Relaxed point defects in InGa2O3N (C2/m)

Each is one defect in a periodic cell, named by the atoms that it adds and removes. Nearby atoms may have rearranged, and its site needn't be the most stable one. Unless it was free, the lattice is the bulk crystal's, which may come from another functional.

One O vacancy (Ga24In12N12O35, charge +2), loosely relaxed in r2SCAN:
83
Lattice="0 -9.8278 0 8.7871 -4.9139 0.0479 -1.2098 0 11.2525" pbc="T T T"
O 5.498 -11.456 0.533
O 5.498 -8.2 0.532
Ga 7.499 -11.47 0.804
Ga 7.5 -8.182 0.804
Ga 7.811 -4.913 0.86
N 0.898 -9.831 1.143
N 0.764 -6.581 1.14
N 0.764 -3.253 1.138
In 4.41 -9.828 1.421
In 4.399 -6.639 1.476
In 4.403 -3.191 1.477
O 7.077 -13.217 1.707
O 7.079 -6.435 1.707
O 7.314 -9.825 1.798
Ga 1.322 -8.179 2.016
Ga 1.263 -4.916 1.966
Ga 1.324 -1.654 2.015
O 3.246 -4.915 2.098
O 3.179 -11.445 2.232
O 3.177 -8.211 2.232
O 5.05 -9.828 3.482
O 5.028 -6.545 3.502
O 5.029 -3.281 3.505
Ga 6.931 -13.118 3.691
Ga 6.942 -9.825 3.675
Ga 6.93 -6.533 3.689
O 0.807 -8.205 3.823
O 0.941 -4.916 3.829
O 0.809 -1.628 3.822
In 3.833 -11.446 4.305
In 3.834 -8.208 4.304
In 3.75 -4.914 4.262
N 7.404 -11.465 4.514
N 7.403 -8.183 4.515
N 7.397 -4.911 4.555
Ga 0.663 -6.563 4.831
Ga 0.662 -3.267 4.83
Ga 0.646 -9.83 4.857
O 2.668 -9.826 5.129
O 2.683 -6.582 5.108
O 2.684 -3.244 5.109
O 4.909 -11.446 6.204
O 4.909 -8.213 6.203
O 4.882 -4.916 6.157
Ga 6.919 -11.478 6.442
Ga 6.919 -8.176 6.442
Ga 6.908 -4.913 6.462
N 0.156 -6.583 6.725
N 0.156 -3.253 6.724
N 0.174 -9.832 6.767
In 3.739 -9.829 7.049
In 3.798 -6.55 7.03
In 3.798 -3.279 7.03
O 6.681 -13.111 7.467
O 6.816 -9.826 7.466
O 6.681 -6.542 7.467
Ga 0.544 -4.917 7.548
Ga 0.652 -8.19 7.605
Ga 0.652 -1.645 7.605
O 2.476 -4.915 7.685
O 2.547 -11.488 7.825
O 2.547 -8.168 7.824
O 4.425 -9.829 9.097
O 4.379 -6.474 9.149
O 4.38 -3.352 9.148
Ga 6.283 -13.116 9.321
Ga 6.3 -9.826 9.291
Ga 6.282 -6.536 9.32
O 0.326 -8.172 9.502
O 0.401 -4.916 9.505
O 0.327 -1.66 9.502
In 2.906 -4.913 9.722
In 3.192 -11.478 9.88
In 3.193 -8.177 9.879
N 6.787 -11.461 10.16
N 6.787 -8.188 10.16
N 6.803 -4.912 10.204
Ga 0.135 -9.829 10.458
Ga 0.006 -6.562 10.483
Ga 0.007 -3.269 10.483
O 2.113 -9.826 10.762
O 2.154 -6.522 10.855
O 2.155 -3.305 10.857

One O vacancy (Ga24In12N12O35, charge +1, atomic moments summing to 0.6 μB), loosely relaxed in r2SCAN:
83
Lattice="0 -9.8278 0 8.7871 -4.9139 0.0479 -1.2098 0 11.2525" pbc="T T T"
O 5.501 -11.462 0.528
O 5.501 -8.198 0.528
Ga 7.502 -11.473 0.809
Ga 7.501 -8.183 0.808
Ga 7.788 -4.914 0.881
N 0.904 -9.83 1.145
N 0.748 -6.577 1.132
N 0.746 -3.254 1.132
In 4.404 -9.829 1.418
In 4.454 -6.53 1.423
In 4.454 -3.298 1.424
O 7.135 -13.189 1.743
O 7.13 -6.465 1.742
O 7.324 -9.828 1.811
Ga 1.344 -8.165 1.999
Ga 1.22 -4.916 1.981
Ga 1.344 -1.665 1.999
O 3.201 -11.491 2.199
O 3.202 -8.164 2.198
O 3.137 -4.914 2.172
O 5.053 -9.828 3.48
O 5.034 -6.529 3.504
O 5.035 -3.298 3.504
Ga 6.928 -13.118 3.691
Ga 6.945 -9.825 3.684
Ga 6.927 -6.533 3.692
O 0.827 -8.195 3.819
O 0.826 -1.635 3.818
O 0.882 -4.915 3.854
In 3.842 -11.467 4.272
In 3.842 -8.188 4.272
In 3.751 -4.913 4.264
N 7.396 -11.47 4.53
N 7.396 -8.178 4.529
N 7.409 -4.911 4.553
Ga 0.659 -9.828 4.841
Ga 0.656 -6.563 4.843
Ga 0.656 -3.265 4.842
O 2.688 -9.826 5.1
O 2.681 -6.577 5.121
O 2.681 -3.247 5.121
O 4.9 -11.453 6.198
O 4.899 -8.206 6.198
O 4.88 -4.916 6.167
Ga 6.918 -11.477 6.449
Ga 6.917 -8.178 6.448
Ga 6.913 -4.915 6.454
N 0.183 -9.83 6.749
N 0.161 -6.574 6.738
N 0.161 -3.261 6.737
In 3.736 -9.829 7.032
In 3.787 -6.547 7.04
In 3.786 -3.282 7.039
O 6.69 -13.115 7.466
O 6.799 -9.827 7.463
O 6.69 -6.54 7.467
Ga 0.648 -8.193 7.605
Ga 0.574 -4.916 7.579
Ga 0.647 -1.64 7.603
O 2.495 -4.914 7.748
O 2.541 -11.479 7.824
O 2.542 -8.176 7.824
O 4.43 -9.83 9.085
O 4.397 -6.495 9.146
O 4.397 -3.332 9.145
Ga 6.301 -13.115 9.328
Ga 6.305 -9.827 9.298
Ga 6.3 -6.538 9.329
O 0.267 -8.194 9.477
O 0.365 -4.915 9.504
O 0.27 -1.637 9.476
In 2.978 -4.914 9.805
In 3.198 -11.469 9.88
In 3.2 -8.188 9.88
N 6.79 -11.46 10.162
N 6.789 -8.191 10.162
N 6.79 -4.913 10.225
Ga 0.115 -9.829 10.46
Ga 0.024 -6.565 10.476
Ga 0.024 -3.263 10.477
O 2.106 -9.827 10.753
O 2.08 -6.574 10.797
O 2.08 -3.255 10.801

One N vacancy (Ga24In12N11O36, charge +3), loosely relaxed in r2SCAN:
83
Lattice="0 -9.8278 0 8.7871 -4.9139 0.0479 -1.2098 0 11.2525" pbc="T T T"
O 5.506 -4.918 0.527
O 5.48 -11.454 0.566
O 5.48 -8.21 0.566
Ga 7.524 -11.418 0.775
Ga 7.525 -8.241 0.774
Ga 7.52 -4.914 0.764
N 0.783 -9.836 1.113
N 0.791 -6.558 1.138
N 0.791 -3.285 1.137
In 4.334 -9.831 1.413
In 4.405 -6.551 1.405
In 4.406 -3.284 1.405
O 7.333 -13.089 1.725
O 7.331 -6.569 1.723
O 7.353 -9.829 1.831
Ga 1.253 -8.203 1.964
Ga 1.286 -4.92 1.979
Ga 1.255 -1.639 1.963
O 3.195 -4.917 2.223
O 3.134 -11.5 2.29
O 3.133 -8.162 2.29
Ga 7.077 -12.811 3.5
O 5.083 -9.832 3.463
Ga 7.074 -6.852 3.496
O 5.225 -6.485 3.509
O 5.228 -3.35 3.51
Ga 6.964 -9.829 3.666
O 0.467 -8.316 3.832
O 0.472 -1.528 3.83
O 0.881 -4.919 3.853
In 3.966 -11.497 4.266
In 3.966 -8.165 4.266
In 3.845 -4.917 4.254
N 7.421 -11.397 4.604
N 7.418 -8.26 4.605
Ga 0.923 -9.836 4.892
Ga 0.678 -6.53 4.875
Ga 0.678 -3.305 4.874
O 2.761 -9.829 5.071
O 2.701 -6.595 5.056
O 2.701 -3.238 5.056
O 4.913 -11.491 6.201
O 4.913 -8.173 6.201
O 4.995 -4.915 6.167
Ga 6.929 -11.454 6.498
Ga 6.928 -8.205 6.498
N 0.024 -9.835 6.584
N 0.182 -6.547 6.749
N 0.181 -3.293 6.748
Ga 6.819 -4.915 6.78
In 3.717 -6.579 7.033
In 3.715 -3.254 7.033
In 3.816 -9.831 7.066
O 6.696 -9.829 7.464
O 6.771 -13.059 7.556
Ga 0.582 -8.19 7.602
O 6.769 -6.597 7.555
Ga 0.642 -4.919 7.628
Ga 0.58 -1.648 7.601
O 2.485 -11.417 7.768
O 2.486 -8.244 7.768
O 2.551 -4.917 7.763
O 4.408 -9.83 9.123
O 4.386 -6.572 9.085
O 4.386 -3.26 9.084
Ga 6.301 -9.828 9.32
Ga 6.256 -13.073 9.387
Ga 6.256 -6.581 9.387
O 0.275 -8.207 9.463
O 0.295 -4.919 9.482
O 0.274 -1.631 9.462
In 3.139 -11.457 9.879
In 3.139 -8.202 9.88
In 3.159 -4.916 9.879
N 6.778 -4.912 10.144
N 6.804 -11.445 10.173
N 6.804 -8.208 10.172
Ga 0.044 -9.832 10.462
Ga 0.064 -6.56 10.477
Ga 0.065 -3.276 10.476
O 2.054 -9.829 10.778
O 2.077 -6.557 10.765
O 2.077 -3.271 10.765

One N vacancy (Ga24In12N11O36, charge +1), loosely relaxed in r2SCAN:
83
Lattice="0 -9.8278 0 8.7871 -4.9139 0.0479 -1.2098 0 11.2525" pbc="T T T"
O 5.485 -4.919 0.53
O 5.487 -11.473 0.56
O 5.485 -8.193 0.56
Ga 7.518 -11.482 0.83
Ga 7.517 -8.181 0.828
Ga 7.522 -4.918 0.813
N 0.797 -9.835 1.117
N 0.781 -6.576 1.137
N 0.781 -3.263 1.135
In 4.363 -9.832 1.411
In 4.385 -6.55 1.414
In 4.383 -3.286 1.413
O 7.321 -13.13 1.829
O 7.375 -9.831 1.815
O 7.322 -6.533 1.829
Ga 1.254 -8.209 1.99
Ga 1.22 -4.919 1.974
Ga 1.255 -1.63 1.99
O 3.123 -4.917 2.184
O 3.143 -11.475 2.258
O 3.142 -8.189 2.256
O 5.104 -9.832 3.452
O 5.085 -6.492 3.483
O 5.086 -3.345 3.483
Ga 7.011 -13.197 3.707
Ga 6.996 -9.83 3.67
Ga 7.01 -6.462 3.707
O 0.664 -8.295 3.855
O 0.82 -4.918 3.855
O 0.669 -1.541 3.857
In 3.751 -4.917 4.234
In 3.975 -11.492 4.255
In 3.976 -8.168 4.255
N 7.387 -11.496 4.559
N 7.388 -8.163 4.56
Ga 0.987 -9.83 4.905
Ga 0.638 -6.569 4.854
Ga 0.639 -3.266 4.854
O 2.839 -9.827 5.099
O 2.668 -6.609 5.07
O 2.669 -3.223 5.071
O 4.882 -4.914 6.15
O 4.912 -11.502 6.209
O 4.914 -8.161 6.209
Ga 6.87 -4.917 6.446
Ga 6.931 -11.476 6.467
Ga 6.932 -8.186 6.467
N 0.137 -9.833 6.606
N 0.18 -6.55 6.751
N 0.181 -3.288 6.752
In 3.71 -6.563 7.028
In 3.708 -3.27 7.029
In 3.852 -9.83 7.074
O 6.786 -13.127 7.469
O 6.696 -9.83 7.453
O 6.783 -6.533 7.468
Ga 0.598 -8.2 7.6
Ga 0.621 -4.92 7.625
Ga 0.599 -1.636 7.599
O 2.509 -11.424 7.789
O 2.509 -8.236 7.789
O 2.52 -4.917 7.803
O 4.437 -9.831 9.132
O 4.415 -6.564 9.073
O 4.415 -3.271 9.073
Ga 6.306 -13.107 9.32
Ga 6.342 -9.829 9.335
Ga 6.306 -6.549 9.321
O 0.261 -8.207 9.462
O 0.226 -4.918 9.481
O 0.257 -1.626 9.461
In 3.177 -11.467 9.879
In 3.175 -8.195 9.879
In 3.192 -4.916 9.881
N 6.792 -11.477 10.181
N 6.791 -8.178 10.179
N 6.781 -4.913 10.174
Ga 0.044 -9.829 10.474
Ga 0.047 -6.566 10.481
Ga 0.046 -3.267 10.479
O 2.075 -6.556 10.745
O 2.073 -3.275 10.743
O 2.078 -9.83 10.76

One N vacancy (Ga24In12N11O36, charge +2, atomic moments summing to 0.6 μB), loosely relaxed in r2SCAN:
83
Lattice="0 -9.8278 0 8.7871 -4.9139 0.0479 -1.2098 0 11.2525" pbc="T T T"
O 5.494 -4.919 0.53
O 5.484 -11.466 0.562
O 5.483 -8.2 0.562
Ga 7.523 -11.453 0.805
Ga 7.522 -8.208 0.805
Ga 7.52 -4.917 0.795
N 0.793 -9.834 1.118
N 0.789 -6.568 1.133
N 0.788 -3.273 1.132
In 4.35 -9.833 1.41
In 4.387 -6.55 1.405
In 4.387 -3.285 1.404
O 7.332 -13.11 1.78
O 7.372 -9.83 1.82
O 7.331 -6.551 1.781
Ga 1.254 -8.203 1.977
Ga 1.25 -4.919 1.973
Ga 1.254 -1.636 1.977
O 3.155 -4.917 2.199
O 3.138 -11.487 2.273
O 3.138 -8.177 2.272
O 5.095 -9.833 3.454
O 5.143 -6.493 3.492
O 5.146 -3.344 3.491
Ga 7.044 -13.006 3.606
Ga 7.042 -6.651 3.608
Ga 6.983 -9.829 3.662
O 0.583 -8.298 3.847
O 0.588 -1.539 3.847
O 0.841 -4.917 3.851
In 3.79 -4.917 4.237
In 3.973 -11.491 4.259
In 3.974 -8.172 4.259
N 7.398 -11.444 4.583
N 7.396 -8.213 4.584
Ga 0.96 -9.831 4.898
Ga 0.654 -6.549 4.862
Ga 0.652 -3.283 4.862
O 2.807 -9.828 5.089
O 2.684 -6.603 5.062
O 2.682 -3.23 5.062
O 4.911 -11.502 6.206
O 4.912 -8.162 6.207
O 4.938 -4.915 6.154
Ga 6.93 -11.465 6.485
Ga 6.929 -8.197 6.486
N 0.086 -9.833 6.594
Ga 6.843 -4.917 6.62
N 0.181 -6.547 6.747
N 0.18 -3.291 6.749
In 3.706 -6.572 7.034
In 3.705 -3.263 7.035
In 3.838 -9.831 7.071
O 6.788 -13.095 7.516
O 6.694 -9.831 7.459
O 6.786 -6.565 7.516
Ga 0.589 -8.19 7.604
Ga 0.63 -4.919 7.626
Ga 0.586 -1.645 7.605
O 2.494 -11.418 7.777
O 2.496 -8.243 7.778
O 2.534 -4.917 7.783
O 4.421 -9.832 9.127
O 4.406 -6.569 9.077
O 4.406 -3.266 9.077
Ga 6.32 -9.828 9.329
Ga 6.286 -13.092 9.356
Ga 6.286 -6.565 9.357
O 0.265 -8.207 9.463
O 0.249 -4.918 9.477
O 0.263 -1.626 9.465
In 3.16 -11.463 9.878
In 3.16 -8.198 9.878
In 3.182 -4.916 9.878
N 6.796 -11.461 10.179
N 6.796 -8.194 10.179
N 6.779 -4.913 10.167
Ga 0.045 -9.828 10.471
Ga 0.055 -6.561 10.476
Ga 0.054 -3.272 10.474
O 2.076 -6.555 10.748
O 2.075 -3.275 10.748
O 2.068 -9.83 10.769

One Ga vacancy (Ga23In12N12O36, charge -3), loosely relaxed in r2SCAN:
83
Lattice="0 -9.8278 0 8.7871 -4.9139 0.0479 -1.2098 0 11.2525" pbc="T T T"
O 5.436 -11.429 0.61
O 5.433 -8.232 0.612
O 5.338 -4.92 0.557
Ga 7.495 -11.472 0.843
Ga 7.496 -8.18 0.843
N 1.371 -9.831 1.125
N 0.808 -6.508 1.066
N 0.809 -3.327 1.066
In 3.822 -9.83 1.365
In 4.349 -6.54 1.406
In 4.357 -3.294 1.406
O 7.391 -9.826 1.847
O 7.626 -12.972 1.969
Ga 0.958 -8.187 1.961
O 7.633 -6.678 1.969
Ga 1.228 -4.917 1.973
Ga 0.958 -1.646 1.962
O 3.053 -11.645 2.26
O 3.05 -8.015 2.263
O 3.111 -4.915 2.254
O 4.94 -9.831 3.396
O 5.075 -6.541 3.485
O 5.074 -3.293 3.488
Ga 6.832 -9.827 3.641
Ga 6.964 -13.102 3.68
Ga 6.965 -6.55 3.678
O 0.854 -8.188 3.906
O 0.882 -4.918 3.862
O 0.86 -1.647 3.908
In 3.776 -11.483 4.238
In 3.779 -8.175 4.238
In 3.816 -4.916 4.258
N 7.369 -11.427 4.56
N 7.369 -8.223 4.559
N 7.407 -4.912 4.587
Ga 0.645 -9.831 4.883
Ga 0.638 -6.541 4.851
Ga 0.638 -3.294 4.85
O 2.671 -9.827 5.129
O 2.697 -6.538 5.15
O 2.698 -3.292 5.15
O 4.877 -11.449 6.152
O 4.878 -8.214 6.152
O 4.898 -4.918 6.181
Ga 6.919 -11.451 6.433
Ga 6.919 -8.204 6.433
Ga 6.939 -4.913 6.478
N 0.196 -3.282 6.75
N 0.201 -9.834 6.792
N 0.197 -6.558 6.75
In 3.757 -9.831 7.022
In 3.806 -6.557 7.037
In 3.807 -3.277 7.037
O 6.696 -13.071 7.402
O 6.741 -9.827 7.444
O 6.697 -6.583 7.402
Ga 0.67 -8.185 7.634
Ga 0.671 -4.919 7.605
Ga 0.669 -1.654 7.634
O 2.563 -11.48 7.817
O 2.564 -8.18 7.817
O 2.559 -4.916 7.838
O 4.481 -9.83 9.053
O 4.467 -6.552 9.081
O 4.468 -3.282 9.081
Ga 6.381 -13.129 9.332
Ga 6.369 -9.828 9.319
Ga 6.38 -6.528 9.331
O 0.203 -4.919 9.438
O 0.234 -8.146 9.454
O 0.235 -1.693 9.453
In 3.294 -11.478 9.9
In 3.293 -8.183 9.901
In 3.245 -4.916 9.918
N 6.91 -4.914 9.997
N 6.76 -11.464 10.18
N 6.76 -8.19 10.182
Ga -0.038 -9.833 10.463
O 2.115 -9.831 10.518
Ga 0.065 -6.548 10.467
Ga 0.067 -3.288 10.467
O 2.081 -6.577 10.679
O 2.083 -3.253 10.681

One Ga vacancy (Ga23In12N12O36, charge -2, atomic moments summing to 0.7 μB), loosely relaxed in r2SCAN:
83
Lattice="0 -9.8278 0 8.7871 -4.9139 0.0479 -1.2098 0 11.2525" pbc="T T T"
O 5.482 -11.473 0.591
O 5.481 -8.19 0.591
O 5.324 -4.918 0.586
Ga 7.521 -11.479 0.84
Ga 7.52 -8.174 0.84
N 1.046 -9.832 1.07
N 0.828 -6.501 1.067
N 0.827 -3.336 1.067
In 4.266 -9.83 1.407
In 4.294 -6.545 1.396
In 4.297 -3.289 1.396
O 7.346 -9.826 1.84
O 7.657 -12.963 1.987
Ga 0.957 -8.148 1.99
O 7.659 -6.69 1.988
Ga 1.224 -4.918 1.987
Ga 0.957 -1.688 1.99
O 3.046 -11.481 2.178
O 3.046 -8.179 2.178
O 3.097 -4.915 2.274
O 4.993 -9.83 3.463
O 5.038 -6.573 3.457
O 5.038 -3.259 3.456
Ga 6.929 -13.097 3.675
Ga 6.894 -9.826 3.681
Ga 6.929 -6.554 3.674
O 0.913 -8.189 3.912
O 0.831 -4.919 3.857
O 0.914 -1.646 3.913
In 3.715 -11.474 4.222
In 3.716 -8.185 4.222
In 3.836 -4.915 4.268
N 7.38 -11.449 4.572
N 7.381 -8.201 4.572
N 7.39 -4.911 4.57
Ga 0.638 -9.831 4.876
Ga 0.634 -6.542 4.861
Ga 0.634 -3.293 4.861
O 2.672 -9.828 5.149
O 2.687 -6.524 5.141
O 2.687 -3.304 5.14
O 4.869 -11.466 6.134
O 4.87 -8.197 6.134
O 4.902 -4.917 6.178
Ga 6.908 -11.455 6.442
Ga 6.907 -8.2 6.442
Ga 6.934 -4.913 6.475
N 0.188 -9.834 6.776
N 0.192 -6.548 6.758
N 0.191 -3.292 6.758
In 3.805 -9.831 7.028
In 3.804 -6.559 7.035
In 3.803 -3.274 7.035
O 6.698 -13.073 7.413
O 6.681 -9.827 7.442
O 6.698 -6.58 7.412
Ga 0.668 -8.184 7.608
Ga 0.687 -4.92 7.611
Ga 0.669 -1.655 7.608
O 2.564 -11.465 7.811
O 2.564 -8.195 7.81
O 2.571 -4.916 7.844
O 4.451 -9.83 9.102
O 4.459 -6.569 9.09
O 4.458 -3.264 9.09
Ga 6.361 -13.122 9.332
Ga 6.359 -9.827 9.326
Ga 6.363 -6.534 9.331
O 0.298 -8.153 9.448
O 0.202 -4.919 9.436
O 0.297 -1.685 9.449
In 3.225 -11.471 9.894
In 3.224 -8.189 9.894
In 3.276 -4.916 9.925
N 6.929 -4.913 9.971
N 6.784 -11.468 10.179
N 6.784 -8.186 10.179
Ga -0.002 -9.832 10.377
Ga 0.068 -6.547 10.455
Ga 0.068 -3.289 10.456
O 2.089 -9.83 10.695
O 2.078 -6.564 10.684
O 2.078 -3.267 10.685

One In vacancy (Ga24In11N12O36, charge -3), relaxed in r2SCAN:
83
Lattice="0 -9.8278 0 8.7871 -4.9139 0.0479 -1.2098 0 11.2525" pbc="T T T"
O 5.487 -11.487 0.536
O 5.487 -8.171 0.537
O 5.533 -4.916 0.526
Ga 7.516 -11.468 0.829
Ga 7.515 -8.184 0.829
Ga 7.527 -4.912 0.803
N 0.779 -9.83 1.09
N 0.769 -6.542 1.128
N 0.769 -3.29 1.128
In 4.414 -9.828 1.436
In 4.353 -6.522 1.465
In 4.354 -3.306 1.466
O 7.381 -13.111 1.816
O 7.26 -9.826 1.81
O 7.383 -6.54 1.817
Ga 1.22 -8.197 1.975
Ga 1.318 -4.915 2.012
O 3.14 -4.914 2.007
Ga 1.22 -1.635 1.975
O 3.109 -11.435 2.165
O 3.109 -8.219 2.166
O 5.111 -6.733 3.391
O 5.11 -3.095 3.392
O 5.051 -9.828 3.499
Ga 6.912 -13.098 3.698
Ga 6.967 -9.825 3.709
Ga 6.912 -6.552 3.698
O 0.792 -8.212 3.811
O 0.775 -4.915 3.827
O 0.792 -1.62 3.811
In 3.809 -11.524 4.247
In 3.809 -8.13 4.248
N 7.43 -11.465 4.571
N 7.429 -8.184 4.571
N 7.382 -4.911 4.566
Ga 0.654 -9.829 4.837
Ga 0.71 -6.556 4.864
Ga 0.711 -3.274 4.864
O 2.691 -9.826 5.088
O 2.583 -6.721 5.194
O 2.583 -3.102 5.197
O 4.914 -11.467 6.213
O 4.914 -8.191 6.214
Ga 6.93 -11.456 6.454
Ga 6.93 -8.198 6.454
O 4.988 -4.915 6.472
Ga 6.892 -4.914 6.468
N 0.19 -9.831 6.744
N 0.174 -6.537 6.773
N 0.174 -3.297 6.773
In 3.724 -6.511 6.938
In 3.725 -3.319 6.938
In 3.741 -9.828 7.009
O 6.852 -13.07 7.49
O 6.735 -9.826 7.473
O 6.852 -6.582 7.49
Ga 0.612 -8.185 7.608
Ga 0.626 -4.917 7.63
Ga 0.614 -1.648 7.608
O 2.52 -11.456 7.835
O 2.519 -8.2 7.835
O 2.505 -4.913 7.858
O 4.432 -9.828 9.094
O 4.427 -6.568 9.071
O 4.427 -3.262 9.071
Ga 6.304 -13.097 9.297
Ga 6.323 -9.825 9.321
Ga 6.304 -6.553 9.296
O 0.261 -8.19 9.493
O 0.206 -4.916 9.495
O 0.261 -1.641 9.493
In 3.194 -11.473 9.879
In 3.195 -8.181 9.879
In 3.234 -4.914 9.887
N 6.786 -4.91 10.146
N 6.781 -11.468 10.179
N 6.781 -8.18 10.179
Ga 0.06 -9.829 10.47
Ga 0.057 -6.551 10.495
Ga 0.057 -3.279 10.495
O 2.095 -9.826 10.747
O 2.083 -6.546 10.723
O 2.082 -3.279 10.724

One interstitial O atom (Ga24In12N12O37, charge -2), loosely relaxed in r2SCAN:
85
Lattice="0 -9.8278 0 8.7871 -4.9139 0.0479 -1.2098 0 11.2525" pbc="T T T"
O 5.545 -11.469 0.441
O 5.529 -8.132 0.508
O 5.525 -4.974 0.51
Ga 7.555 -11.464 0.757
Ga 7.565 -8.186 0.825
Ga 7.565 -4.916 0.825
N 0.72 -6.554 0.997
N 0.804 -9.794 1.136
N 0.803 -3.317 1.138
In 4.568 -9.854 1.411
In 4.262 -6.554 1.402
In 4.563 -3.253 1.415
O 7.21 -13.098 1.775
O 7.205 -9.83 1.778
O 7.363 -6.55 1.837
O 3.238 -8.396 2.042
Ga 1.344 -8.084 2.046
Ga 1.348 -5.025 2.047
Ga 1.314 -1.64 1.951
O 3.238 -4.715 2.061
O 3.221 -11.467 2.166
O 2.114 -6.573 3.171
O 4.975 -6.549 3.433
O 5.067 -9.799 3.527
O 5.078 -3.294 3.528
Ga 7.019 -13.125 3.696
Ga 6.999 -9.802 3.697
Ga 6.852 -6.551 3.667
O 0.6 -8.353 3.829
O 0.63 -4.756 3.831
O 0.907 -1.638 3.824
In 3.837 -11.46 4.234
In 3.676 -8.123 4.209
In 3.694 -4.962 4.217
N 7.423 -11.459 4.516
N 7.345 -8.128 4.563
N 7.34 -4.975 4.566
Ga 0.791 -6.551 4.701
Ga 0.607 -9.896 4.853
Ga 0.611 -3.21 4.851
O 2.666 -9.804 5.094
O 2.672 -3.283 5.098
O 2.735 -6.531 5.432
O 4.888 -11.464 6.168
O 4.893 -8.203 6.159
O 4.899 -4.894 6.17
Ga 6.974 -11.462 6.4
Ga 6.888 -8.181 6.434
Ga 6.889 -4.918 6.438
N 0.203 -6.554 6.69
N 0.166 -9.843 6.757
N 0.166 -3.265 6.754
In 3.776 -9.816 6.997
In 3.776 -3.28 7.001
In 3.892 -6.55 7.12
O 6.734 -13.095 7.41
O 6.729 -9.827 7.409
O 6.676 -6.55 7.459
Ga 0.672 -8.18 7.568
Ga 0.673 -4.926 7.567
Ga 0.636 -1.641 7.624
O 2.533 -11.462 7.782
O 2.552 -8.211 7.849
O 2.552 -4.885 7.853
O 4.442 -9.821 9.067
O 4.443 -3.28 9.069
O 4.459 -6.551 9.152
Ga 6.332 -13.108 9.264
Ga 6.331 -9.815 9.265
Ga 6.367 -6.549 9.342
O 0.254 -8.197 9.437
O 0.253 -4.909 9.434
O 0.247 -1.641 9.485
In 3.183 -11.465 9.834
In 3.197 -8.199 9.896
In 3.197 -4.901 9.898
N 6.775 -11.461 10.079
N 6.816 -8.199 10.164
N 6.815 -4.896 10.163
Ga 0.02 -6.551 10.403
Ga 0.089 -9.807 10.497
Ga 0.087 -3.3 10.498
O 2.107 -9.843 10.712
O 2.054 -6.549 10.722
O 2.107 -3.256 10.718

One interstitial O atom (Ga24In12N12O37, charge -1, atomic moments summing to 0.8 μB), loosely relaxed in r2SCAN:
85
Lattice="0 -9.8278 0 8.7871 -4.9139 0.0479 -1.2098 0 11.2525" pbc="T T T"
O 5.523 -11.467 0.484
O 5.516 -8.149 0.524
O 5.515 -4.954 0.524
Ga 7.495 -11.462 0.791
Ga 7.549 -8.179 0.82
Ga 7.548 -4.918 0.82
N 0.709 -6.555 0.949
N 0.797 -9.819 1.125
N 0.796 -3.289 1.126
In 4.502 -9.847 1.413
In 4.271 -6.551 1.406
In 4.5 -3.254 1.414
O 7.278 -13.099 1.792
O 7.277 -9.824 1.793
O 7.334 -6.548 1.833
Ga 1.294 -8.178 2.042
Ga 1.294 -4.929 2.044
Ga 1.297 -1.639 1.972
O 3.218 -8.369 2.117
O 3.219 -4.733 2.12
O 3.194 -11.464 2.181
O 1.807 -6.554 2.931
O 4.964 -6.55 3.429
O 5.099 -9.828 3.507
O 5.1 -3.27 3.506
Ga 7.029 -13.132 3.7
Ga 7.029 -9.792 3.699
Ga 6.859 -6.548 3.674
O 0.88 -1.638 3.835
O 0.653 -8.404 3.868
O 0.655 -4.703 3.869
In 3.857 -11.463 4.242
In 3.787 -8.195 4.226
In 3.79 -4.902 4.227
N 7.452 -11.462 4.508
N 7.323 -8.124 4.579
N 7.322 -4.971 4.579
Ga 0.734 -6.553 4.672
Ga 0.618 -9.916 4.884
Ga 0.618 -3.19 4.883
O 2.706 -9.831 5.115
O 2.707 -3.265 5.114
O 2.728 -6.547 5.198
O 4.925 -11.465 6.174
O 4.885 -8.19 6.182
O 4.886 -4.913 6.183
Ga 6.985 -11.463 6.407
Ga 6.887 -8.175 6.451
Ga 6.887 -4.923 6.452
N 0.226 -6.555 6.677
N 0.169 -9.851 6.764
N 0.169 -3.26 6.763
In 3.79 -9.83 7.02
In 3.791 -3.27 7.019
In 3.789 -6.551 7.055
O 6.751 -13.093 7.429
O 6.747 -9.832 7.428
O 6.711 -6.549 7.468
Ga 0.666 -8.187 7.555
Ga 0.668 -4.922 7.554
Ga 0.635 -1.641 7.634
O 2.541 -11.464 7.796
O 2.552 -8.204 7.831
O 2.552 -4.896 7.831
O 4.461 -9.838 9.085
O 4.448 -6.551 9.108
O 4.462 -3.263 9.083
Ga 6.359 -13.113 9.286
Ga 6.359 -9.811 9.286
Ga 6.351 -6.549 9.329
O 0.252 -8.203 9.424
O 0.253 -4.905 9.422
O 0.26 -1.64 9.492
In 3.182 -11.463 9.846
In 3.226 -8.197 9.883
In 3.226 -4.903 9.883
N 6.801 -11.462 10.142
N 6.816 -8.189 10.169
N 6.815 -4.906 10.169
Ga 0.087 -6.552 10.372
Ga 0.086 -9.816 10.487
Ga 0.086 -3.291 10.487
O 2.106 -9.828 10.716
O 2.071 -6.549 10.723
O 2.106 -3.27 10.715
